Relaxed point defects in RuZrSb (F-43m)

Each is one defect in a periodic cell, named by the atoms that it adds and removes. Nearby atoms may have rearranged, and its site needn't be the most stable one. Unless it was free, the lattice is the bulk crystal's, which may come from another functional.

One Zr vacancy (Ru16Sb16Zr15), relaxed in r2SCAN:
47
Lattice="-6.314 6.314 -6.314 6.314 6.314 -6.314 6.314 -6.314 -6.314" pbc="T T T"
Zr 4.786 4.787 -17.333
Ru 6.286 3.18 -15.758
Ru 3.179 6.287 -15.758
Zr 4.684 1.548 -14.157
Zr 1.547 4.685 -14.157
Sb 4.743 4.744 -14.215
Ru 6.286 6.287 -12.652
Ru 0.565 0.566 -12.064
Ru 2.591 2.592 -12.064
Zr 4.684 -1.527 -11.082
Sb 4.83 1.579 -11.051
Zr 7.892 1.579 -11.051
Sb 10.955 1.579 -11.051
Zr -1.528 4.685 -11.082
Sb 1.578 4.831 -11.051
Zr 1.578 7.893 -11.051
Sb 1.578 10.956 -11.051
Zr 4.684 4.685 -11.019
Ru 2.591 0.566 -10.037
Ru 0.565 2.592 -10.037
Ru 6.286 -3.128 -9.449
Ru 6.291 3.186 -9.444
Ru -3.129 6.287 -9.449
Ru 3.185 6.292 -9.444
Sb 4.743 -1.585 -7.886
Zr 1.547 -1.527 -7.944
Zr -1.528 1.548 -7.944
Zr 4.684 1.611 -7.944
Sb 7.892 1.579 -7.894
Sb -1.586 4.744 -7.886
Zr 1.61 4.685 -7.944
Sb 4.728 4.729 -7.901
Sb 1.578 7.893 -7.894
Zr 4.786 -4.703 -7.843
Sb 1.578 1.579 -7.799
Zr -4.704 4.787 -7.843
Ru 3.179 -3.128 -6.343
Ru 6.286 -0.022 -6.343
Ru -3.129 3.18 -6.343
Ru 3.185 3.186 -6.338
Ru -0.023 6.287 -6.343
Sb 1.578 -1.578 -4.737
Sb -1.579 1.579 -4.737
Zr 1.578 1.579 -4.737
Sb 4.735 1.579 -4.737
Sb 1.578 4.736 -4.737
Sb 1.578 1.579 -1.674

One Ru vacancy (Ru15Sb16Zr16), relaxed in r2SCAN:
47
Lattice="-6.314 6.314 -6.314 6.314 6.314 -6.314 6.314 -6.314 -6.314" pbc="T T T"
Sb 4.729 4.729 -14.217
Ru 3.139 3.139 -12.601
Zr 1.507 1.507 -11.121
Zr 4.736 4.736 -11.059
Sb 4.724 1.585 -11.043
Zr 7.883 1.578 -11.05
Sb 1.585 4.724 -11.043
Zr 1.578 7.883 -11.05
Ru 3.139 0.027 -9.489
Ru 9.489 -0.027 -9.489
Ru 0.027 3.139 -9.489
Ru 6.341 3.175 -9.453
Ru 3.175 6.341 -9.453
Ru -0.027 9.489 -9.489
Zr 1.578 -1.578 -7.883
Sb 4.729 -1.59 -7.899
Zr 7.892 -1.569 -7.892
Zr -1.578 1.578 -7.883
Sb 1.585 1.585 -7.903
Zr 4.736 1.569 -7.892
Sb 7.899 1.59 -7.899
Sb -1.59 4.729 -7.899
Zr 1.569 4.736 -7.892
Sb 4.715 4.715 -7.913
Zr -1.569 7.892 -7.892
Sb 1.59 7.899 -7.899
Ru 3.175 -3.175 -6.341
Ru 0 0 -6.314
Ru 6.314 0 -6.314
Ru -3.175 3.175 -6.341
Ru 3.175 3.175 -6.287
Ru 0 6.314 -6.314
Zr 4.807 4.807 -4.807
Sb 4.715 -4.715 -4.715
Sb 1.585 -1.585 -4.724
Zr 4.736 -1.569 -4.736
Sb -1.585 1.585 -4.724
Zr 1.578 1.578 -4.745
Sb 4.729 1.59 -4.729
Sb -4.715 4.715 -4.715
Zr -1.569 4.736 -4.736
Sb 1.59 4.729 -4.729
Ru 3.139 -0.027 -3.139
Ru -0.027 3.139 -3.139
Sb 1.599 1.599 -1.599
Zr 1.507 -1.507 -1.507
Zr -1.507 1.507 -1.507

One Sb vacancy (Ru16Sb15Zr16), relaxed in r2SCAN:
47
Lattice="-6.314 6.314 -6.314 6.314 6.314 -6.314 6.314 -6.314 -6.314" pbc="T T T"
Zr 4.735 4.733 -17.3
Sb 4.735 4.733 -14.208
Zr 7.892 4.733 -14.208
Zr 4.735 7.89 -14.208
Sb 7.909 1.559 -14.131
Sb 1.561 7.907 -14.131
Ru 6.312 0.042 -12.585
Ru 3.113 3.11 -12.631
Ru 9.427 3.156 -12.585
Ru 0.044 6.31 -12.585
Ru 3.158 9.424 -12.585
Sb 7.909 -1.504 -11.068
Zr 1.486 1.484 -11.143
Sb 10.972 1.559 -11.068
Zr 4.735 4.733 -11.116
Sb -1.501 7.907 -11.068
Sb 1.561 10.97 -11.068
Sb 4.658 1.593 -11.034
Zr 7.8 1.668 -10.959
Sb 1.595 4.656 -11.034
Zr 1.67 7.798 -10.959
Ru 3.113 -0.004 -9.517
Ru 9.427 0.042 -9.471
Ru -0.002 3.11 -9.517
Ru 0.044 9.424 -9.471
Ru 5.755 3.713 -8.914
Ru 3.715 5.753 -8.914
Sb 1.595 1.593 -7.972
Zr 4.735 -4.673 -7.894
Sb 4.735 -1.581 -7.894
Zr 7.892 -1.581 -7.894
Zr 4.735 1.511 -7.894
Zr -4.671 4.733 -7.894
Sb -1.579 4.733 -7.894
Zr 1.513 4.733 -7.894
Zr -1.579 7.89 -7.894
Ru 3.715 3.713 -6.874
Ru 5.755 5.753 -6.874
Ru 0.044 0.042 -6.317
Zr 1.67 1.668 -4.829
Zr 4.735 -1.581 -4.737
Sb 1.561 -1.504 -4.72
Sb -1.501 1.559 -4.72
Zr -1.579 4.733 -4.737
Ru 3.158 0.042 -3.203
Ru 0.044 3.156 -3.203
Sb 1.561 1.559 -1.658
